Relaxed structures: Fd-3m C(111) on P63/mmc BaAgP(0001)

13 cells of C(111) on 4 of BaAgP(0001), with [13-4] along [1-210]; the film is strained by −1.2% and −1.2% in the plane and +0.2% along its normal. The learned potential PET-MAD placed the film on the substrate, for up to three pairs of terminations. DFT then relaxed up to 6 Å on each side of the interface, with the rest of the substrate held and the rest of the film rigid, and the same atoms of each slab alone.

The strained slab of Fd-3m C(111) alone (C182H13), relaxed in r2SCAN+rVV10:
195
Lattice="4.4837 7.7661 0 -8.9675 0 0 0 0 28" pbc="T T F"
C -6.483 0.47 7.173
C -4.07 1.069 7.17
C -1.656 1.666 7.172
C 0.758 2.265 7.172
C -5.795 2.862 7.171
C -3.38 3.459 7.17
C -0.967 4.056 7.172
C 1.447 4.654 7.172
C -5.104 5.251 7.17
C -2.69 5.848 7.172
C -0.276 6.446 7.173
C 2.139 7.043 7.17
C -4.413 7.641 7.172
C -1.31 0.272 7.437
C -7.863 0.871 7.439
C -5.449 1.468 7.439
C -3.036 2.065 7.438
C -0.622 2.663 7.44
C 1.793 3.261 7.44
C -4.76 3.857 7.437
C -2.346 4.455 7.438
C 0.067 5.052 7.441
C 2.484 5.649 7.436
C -4.07 6.246 7.436
C -1.656 6.843 7.443
C 0.759 7.441 7.436
C -1.316 0.271 9.134
C -7.871 0.865 9.134
C -5.457 1.466 9.134
C -3.039 2.062 9.135
C -0.621 2.662 9.136
C 1.79 3.255 9.133
C -4.766 3.851 9.133
C -2.349 4.449 9.134
C 0.067 5.052 9.135
C 2.483 5.645 9.133
C -4.074 6.24 9.134
C -1.661 6.839 9.136
C 0.753 7.439 9.134
C -5.111 0.072 9.614
C -2.695 0.668 9.615
C -0.281 1.267 9.616
C -6.837 1.861 9.616
C -4.419 2.459 9.616
C -2.002 3.057 9.616
C 0.413 3.659 9.617
C -6.144 4.251 9.616
C -3.729 4.846 9.614
C -1.314 5.445 9.616
C 1.105 6.047 9.615
C 3.515 6.644 9.615
C -3.04 7.238 9.616
C -5.109 0.069 11.174
C -2.695 0.667 11.174
C -0.281 1.264 11.174
C -6.834 1.862 11.174
C -4.419 2.459 11.174
C -2.005 3.057 11.174
C 0.409 3.654 11.174
C -6.144 4.251 11.174
C -3.73 4.849 11.174
C -1.315 5.446 11.174
C 1.099 6.043 11.174
C 3.513 6.641 11.174
C -3.04 7.238 11.174
C -6.489 0.468 11.69
C -4.075 1.065 11.69
C -1.66 1.662 11.69
C 0.754 2.26 11.69
C -5.799 2.857 11.69
C -3.385 3.455 11.69
C -0.971 4.052 11.69
C 1.444 4.649 11.69
C -5.109 5.247 11.69
C -2.695 5.844 11.69
C -0.281 6.442 11.69
C 2.134 7.039 11.69
C -4.42 7.636 11.69
C -6.489 0.468 13.234
C -4.074 1.065 13.234
C -1.66 1.663 13.234
C 0.754 2.26 13.234
C -5.799 2.857 13.234
C -3.385 3.455 13.234
C -0.97 4.052 13.234
C 1.444 4.649 13.234
C -5.109 5.247 13.234
C -2.695 5.844 13.234
C -0.281 6.442 13.234
C 2.134 7.039 13.234
C -4.419 7.636 13.234
C -1.315 0.269 13.749
C -7.868 0.866 13.749
C -5.454 1.463 13.749
C -3.04 2.061 13.749
C -0.625 2.658 13.749
C 1.789 3.256 13.749
C -4.764 3.853 13.749
C -2.35 4.45 13.749
C 0.064 5.048 13.749
C 2.479 5.645 13.749
C -4.075 6.242 13.749
C -1.66 6.84 13.749
C 0.754 7.437 13.749
C -1.315 0.269 15.293
C -7.868 0.866 15.293
C -5.454 1.463 15.293
C -3.04 2.061 15.293
C -0.625 2.658 15.293
C 1.789 3.256 15.293
C -4.764 3.853 15.293
C -2.35 4.45 15.293
C 0.064 5.048 15.293
C 2.479 5.645 15.293
C -4.075 6.243 15.293
C -1.66 6.84 15.293
C 0.754 7.437 15.293
C -5.109 0.069 15.809
C -2.695 0.667 15.809
C -0.281 1.264 15.809
C -6.834 1.862 15.809
C -4.42 2.459 15.809
C -2.005 3.056 15.809
C 0.409 3.654 15.809
C -6.144 4.251 15.809
C -3.73 4.849 15.809
C -1.315 5.446 15.809
C 1.099 6.043 15.809
C 3.513 6.641 15.809
C -3.04 7.238 15.809
C -5.11 0.069 17.347
C -2.695 0.666 17.347
C -0.281 1.264 17.347
C -6.834 1.861 17.347
C -4.42 2.458 17.347
C -2.006 3.056 17.347
C 0.409 3.653 17.347
C -6.144 4.251 17.347
C -3.73 4.848 17.347
C -1.316 5.445 17.347
C 1.099 6.043 17.347
C 3.513 6.64 17.347
C -3.04 7.238 17.347
C -6.489 0.467 17.861
C -4.075 1.064 17.861
C -1.661 1.662 17.861
C 0.754 2.259 17.861
C -5.8 2.856 17.861
C -3.385 3.454 17.861
C -0.971 4.051 17.861
C 1.444 4.649 17.861
C -5.11 5.246 17.861
C -2.695 5.843 17.861
C -0.281 6.441 17.861
C 2.133 7.038 17.861
C -4.42 7.636 17.861
C -6.489 0.467 19.404
C -4.075 1.064 19.404
C -1.66 1.661 19.404
C 0.754 2.259 19.404
C -5.799 2.856 19.404
C -3.385 3.454 19.404
C -0.971 4.051 19.404
C 1.444 4.648 19.404
C -5.109 5.246 19.404
C -2.695 5.843 19.404
C -0.281 6.441 19.404
C 2.134 7.038 19.404
C -4.42 7.635 19.404
C -1.316 0.267 19.89
C -7.869 0.864 19.89
C -5.455 1.462 19.89
C -3.041 2.059 19.89
C -0.626 2.657 19.89
C 1.788 3.254 19.89
C -4.765 3.851 19.89
C -2.351 4.449 19.89
C 0.064 5.046 19.89
C 2.478 5.644 19.89
C -4.075 6.241 19.89
C -1.661 6.838 19.89
C 0.753 7.436 19.89
H -1.315 0.267 20.99
H -7.868 0.864 20.99
H -5.454 1.462 20.99
H -3.039 2.059 20.99
H -0.625 2.657 20.99
H 1.789 3.254 20.99
H -4.764 3.851 20.99
H -2.35 4.449 20.99
H 0.065 5.046 20.99
H 2.479 5.644 20.99
H -4.074 6.241 20.99
H -1.66 6.838 20.99
H 0.754 7.436 20.99
